Relaxed structures: Fm-3m Ni(100) on Pnma CaTiO3(010)

5 cells of Ni(100) on 1 of CaTiO3(010), with [031] along [001]; the film is strained by −0.7% and −2.2% in the plane and +1.6% along its normal. The learned potential PET-MAD placed the film on the substrate, for up to three pairs of terminations. DFT then relaxed up to 6 Å on each side of the interface, with the rest of the substrate held and the rest of the film rigid, and the same atoms of each slab alone.

The interface (Ca10Ni35O30Ti10), relaxed in r2SCAN+rVV10:
85
Lattice="5.3625 0 0 0 5.4441 0 0 0 43.2" pbc="T T F"
O 3.027 2.587 6.728
O 5.021 5.307 6.728
Ca 2.774 0.259 6.938
Ca 5.277 2.984 6.938
O 1.096 1.595 8.344
O 1.587 4.319 8.344
Ti 0.003 0.055 8.58
Ti 2.682 2.776 8.579
O 3.775 1.091 8.893
O 4.27 3.814 8.892
O 0.396 0.098 10.539
O 2.286 2.821 10.54
Ca 5.337 2.506 10.565
Ca 2.708 5.226 10.565
O 3.803 1.143 12.122
O 4.24 3.865 12.122
Ti 0 0 12.426
Ti 2.681 2.722 12.426
O 1.122 1.579 12.73
O 1.559 4.302 12.73
Ca 2.637 0.225 14.331
O 3.089 2.623 14.331
Ca 0.044 2.947 14.331
O 4.954 5.345 14.331
O 1.122 1.579 15.932
O 1.559 4.302 15.932
Ti 0 0 16.236
Ti 2.681 2.722 16.236
O 3.803 1.143 16.54
O 4.24 3.865 16.54
O 0.408 0.099 18.141
Ca 5.319 2.497 18.141
O 2.273 2.821 18.141
Ca 2.725 5.219 18.141
O 3.797 1.139 19.749
O 4.244 3.857 19.753
Ti 2.659 2.713 20.046
Ti 5.361 5.429 20.025
O 1.109 1.587 20.337
O 1.567 4.311 20.337
O 4.999 5.354 21.928
Ca 2.631 0.219 21.967
O 3.016 2.623 21.956
Ca 0.009 2.918 21.965
O 1.03 1.634 23.724
O 1.622 4.376 23.711
Ti 5.283 0.028 23.81
Ti 2.687 2.776 23.88
O 3.668 1.007 23.995
O 4.369 3.736 23.983
Ni 0.696 1.636 25.729
Ni 1.645 4.758 25.717
Ni 4.762 3.796 25.847
Ni 3.756 0.639 25.86
Ni 2.716 2.71 26.235
Ni 0.035 5.435 27.586
Ni 2.138 1.028 27.672
Ni 4.381 2.142 27.684
Ni 1.044 3.281 27.665
Ni 3.246 4.406 27.677
Ni 3.782 0.536 29.423
Ni 0.562 1.618 29.432
Ni 2.703 2.715 29.398
Ni 4.848 3.808 29.421
Ni 1.623 4.892 29.425
Ni 2.167 1.081 31.18
Ni 4.312 2.17 31.18
Ni 1.095 3.258 31.18
Ni 3.24 4.347 31.18
Ni 0.022 5.436 31.18
Ni 3.776 0.536 32.943
Ni 0.559 1.625 32.943
Ni 2.704 2.714 32.943
Ni 4.849 3.803 32.943
Ni 1.631 4.891 32.943
Ni 2.167 1.081 34.706
Ni 4.312 2.17 34.706
Ni 1.095 3.258 34.706
Ni 3.24 4.347 34.706
Ni 0.022 5.436 34.706
Ni 3.776 0.536 36.468
Ni 0.559 1.625 36.468
Ni 2.704 2.714 36.468
Ni 4.849 3.803 36.468
Ni 1.631 4.891 36.468

The strained slab of Fm-3m Ni(100) alone (Ni35), relaxed in r2SCAN+rVV10:
35
Lattice="5.3625 0 0 0 5.4441 0 0 0 24" pbc="T T F"
Ni 3.766 0.537 6.752
Ni 0.548 1.625 6.752
Ni 2.693 2.714 6.752
Ni 4.838 3.803 6.752
Ni 1.621 4.892 6.752
Ni 2.157 1.081 8.459
Ni 4.302 2.17 8.459
Ni 1.084 3.259 8.459
Ni 3.229 4.347 8.459
Ni 0.012 5.436 8.459
Ni 3.766 0.537 10.235
Ni 0.548 1.625 10.235
Ni 2.693 2.714 10.235
Ni 4.838 3.803 10.235
Ni 1.621 4.892 10.235
Ni 2.157 1.081 12
Ni 4.302 2.17 12
Ni 1.084 3.259 12
Ni 3.229 4.347 12
Ni 0.012 5.436 12
Ni 3.766 0.537 13.763
Ni 0.548 1.625 13.763
Ni 2.693 2.714 13.763
Ni 4.838 3.803 13.763
Ni 1.621 4.892 13.763
Ni 2.157 1.081 15.526
Ni 4.302 2.17 15.526
Ni 1.084 3.259 15.526
Ni 3.229 4.347 15.526
Ni 0.012 5.436 15.526
Ni 3.766 0.537 17.289
Ni 0.548 1.625 17.289
Ni 2.693 2.714 17.289
Ni 4.838 3.803 17.289
Ni 1.621 4.892 17.289

The interface (Ca10Ni35O30Ti10), relaxed in r2SCAN+rVV10:
85
Lattice="5.3625 0 0 0 5.4441 0 0 0 43.2" pbc="T T F"
O 3.849 1.16 6.598
O 4.197 3.883 6.595
Ti 5.262 0.09 6.954
Ti 2.783 2.813 6.954
O 1.206 1.425 7.12
O 1.479 4.148 7.122
Ca 2.592 0.178 8.623
Ca 0.092 2.899 8.623
O 3.115 2.633 8.76
O 4.931 5.353 8.759
O 1.131 1.59 10.335
O 1.552 4.312 10.337
Ti 2.668 2.653 10.675
Ti 0.013 5.375 10.676
O 3.813 1.172 10.979
O 4.233 3.894 10.979
O 0.408 0.099 12.545
Ca 5.319 2.497 12.545
O 2.273 2.821 12.545
Ca 2.725 5.219 12.545
O 3.803 1.143 14.146
O 4.24 3.865 14.146
Ti 0 0 14.45
Ti 2.681 2.722 14.45
O 1.122 1.579 14.755
O 1.559 4.302 14.755
Ca 2.637 0.225 16.355
O 3.089 2.623 16.355
Ca 0.044 2.947 16.355
O 4.954 5.345 16.355
O 1.122 1.579 17.956
O 1.559 4.302 17.956
Ti 0 0 18.261
Ti 2.681 2.722 18.261
O 3.803 1.143 18.564
O 4.24 3.865 18.564
O 0.407 0.093 20.142
Ca 5.33 2.494 20.111
O 2.274 2.827 20.144
Ca 2.707 5.217 20.105
O 3.801 1.129 21.709
O 4.236 3.851 21.74
Ti 5.334 0.029 22.063
Ti 2.692 2.748 22.064
O 1.144 1.544 22.303
O 1.529 4.259 22.331
Ca 2.662 0.239 23.699
Ca 0 2.939 23.697
O 3.106 2.569 23.934
O 4.935 5.386 23.928
Ni 4.682 0.069 25.852
Ni 3.389 2.451 25.871
Ni 1.336 1.273 26.254
Ni 0.303 3.409 26.318
Ni 2.377 4.561 26.266
Ni 2.993 0.732 27.827
Ni 5.045 1.788 27.844
Ni 1.921 2.878 27.906
Ni 4.017 3.991 27.858
Ni 0.775 5.096 27.903
Ni 4.551 0.176 29.642
Ni 1.342 1.264 29.628
Ni 3.494 2.35 29.643
Ni 0.266 3.44 29.628
Ni 2.417 4.534 29.632
Ni 2.95 0.72 31.394
Ni 5.095 1.808 31.394
Ni 1.878 2.897 31.394
Ni 4.023 3.986 31.394
Ni 0.805 5.075 31.394
Ni 4.559 0.175 33.157
Ni 1.341 1.264 33.157
Ni 3.486 2.353 33.157
Ni 0.269 3.442 33.157
Ni 2.414 4.53 33.157
Ni 2.95 0.72 34.919
Ni 5.095 1.808 34.919
Ni 1.878 2.897 34.919
Ni 4.023 3.986 34.919
Ni 0.805 5.075 34.919
Ni 4.559 0.175 36.682
Ni 1.341 1.264 36.682
Ni 3.486 2.353 36.682
Ni 0.269 3.442 36.682
Ni 2.414 4.53 36.682
